Relaxed surfaces of LiBO2 (Pca21)

Miller indices refer to the conventional cell with roughly a = 4.4 Å, b = 5.9 Å, c = 8.7 Å. A slab's termination, or an adsorbate's site, needn't be the most stable one. Unless it was free, the lattice is the bulk crystal's, which may come from another functional.

A (010) slab (16 B, 16 Li and 32 O atoms), relaxed in r2SCAN:
64
Lattice="4.4346 0 0 0 8.7484 0 0 0 24.9164" pbc="T T F"
O 1.524 4.057 7.042
O 0.693 8.431 7.042
Li 1.045 2.157 7.087
Li 1.173 6.531 7.087
B 4.025 0.099 7.636
O 3.637 1.452 7.606
B 2.627 4.473 7.636
O 3.015 5.827 7.606
O 3.353 3.656 8.537
O 3.299 8.031 8.537
Li 0.617 4.341 8.711
Li 1.6 8.715 8.711
B 3.167 2.191 8.792
B 3.485 6.565 8.792
O 1.756 1.853 9.039
O 0.461 6.227 9.039
O 3.971 1.862 9.991
O 2.681 6.237 9.991
B 0.965 2.202 10.235
B 1.252 6.577 10.235
Li 2.921 4.353 10.303
Li 3.731 8.727 10.303
O 1.145 3.658 10.499
O 1.072 8.032 10.499
O 1.385 1.471 11.453
O 0.832 5.845 11.453
B 1.499 0.017 11.709
Li 3.168 2.176 11.731
B 0.718 4.391 11.709
Li 3.484 6.55 11.731
O 3.738 4.036 12.003
O 2.914 8.41 12.003
O 1.521 4.036 12.913
O 0.697 8.41 12.913
B 3.716 0.017 13.207
Li 0.95 2.176 13.186
B 2.936 4.391 13.207
Li 1.267 6.55 13.186
O 3.603 1.471 13.464
O 3.049 5.845 13.464
O 3.363 3.658 14.417
O 3.289 8.032 14.417
Li 0.704 4.353 14.614
Li 1.513 8.727 14.614
B 3.182 2.202 14.681
B 3.47 6.577 14.681
O 1.754 1.862 14.925
O 0.463 6.237 14.925
O 3.974 1.853 15.878
O 2.678 6.227 15.878
B 0.95 2.191 16.124
B 1.268 6.565 16.124
Li 2.834 4.341 16.205
Li 3.818 8.715 16.205
O 1.136 3.656 16.379
O 1.082 8.031 16.379
B 1.808 0.099 17.28
O 1.42 1.452 17.31
B 0.41 4.473 17.28
O 0.797 5.827 17.31
Li 3.262 2.157 17.829
Li 3.39 6.531 17.829
O 3.741 4.057 17.875
O 2.911 8.431 17.875
